Relaxed point defects in Mo (Im-3m)

Each is one defect in a periodic cell, named by the atoms that it adds and removes. Nearby atoms may have rearranged, and its site needn't be the most stable one. Unless it was free, the lattice is the bulk crystal's, which may come from another functional.

Pa in place of one Mo atom (Mo53Pa), relaxed in r2SCAN:
54
Lattice="0 0 -9.4528 0 9.4528 0 9.4528 0 0" pbc="T T T"
Mo 1.581 1.581 -7.872
Mo 4.726 1.587 -7.866
Mo 7.872 1.581 -7.872
Mo 1.587 4.726 -7.866
Mo 4.726 4.726 -7.882
Mo 7.866 4.726 -7.866
Mo 1.581 7.872 -7.872
Mo 4.726 7.866 -7.866
Mo 7.872 7.872 -7.872
Mo 3.162 0 -6.291
Mo 6.291 0 -6.291
Mo 0 3.162 -6.291
Mo 3.151 3.151 -6.302
Mo 6.302 3.151 -6.302
Mo 0 6.291 -6.291
Mo 3.151 6.302 -6.302
Mo 6.302 6.302 -6.302
Mo 0 0 -6.231
Mo 1.587 1.587 -4.726
Mo 4.726 1.571 -4.726
Mo 7.866 1.587 -4.726
Mo 1.571 4.726 -4.726
Mo 4.726 4.726 -4.726
Mo 7.882 4.726 -4.726
Mo 1.587 7.866 -4.726
Mo 4.726 7.882 -4.726
Mo 7.866 7.866 -4.726
Mo 0 0 -3.222
Mo 3.162 0 -3.162
Mo 6.291 0 -3.162
Mo 0 3.162 -3.162
Mo 3.151 3.151 -3.151
Mo 6.302 3.151 -3.151
Mo 0 6.291 -3.162
Mo 3.151 6.302 -3.151
Mo 6.302 6.302 -3.151
Mo 1.581 1.581 -1.581
Mo 4.726 1.587 -1.587
Mo 7.872 1.581 -1.581
Mo 1.587 4.726 -1.587
Mo 4.726 4.726 -1.571
Mo 7.866 4.726 -1.587
Mo 1.581 7.872 -1.581
Mo 4.726 7.866 -1.587
Mo 7.872 7.872 -1.581
Pa 0 0 0
Mo 3.222 0 0
Mo 6.231 0 0
Mo 0 3.222 0
Mo 3.162 3.162 0
Mo 6.291 3.162 0
Mo 0 6.231 0
Mo 3.162 6.291 0
Mo 6.291 6.291 0
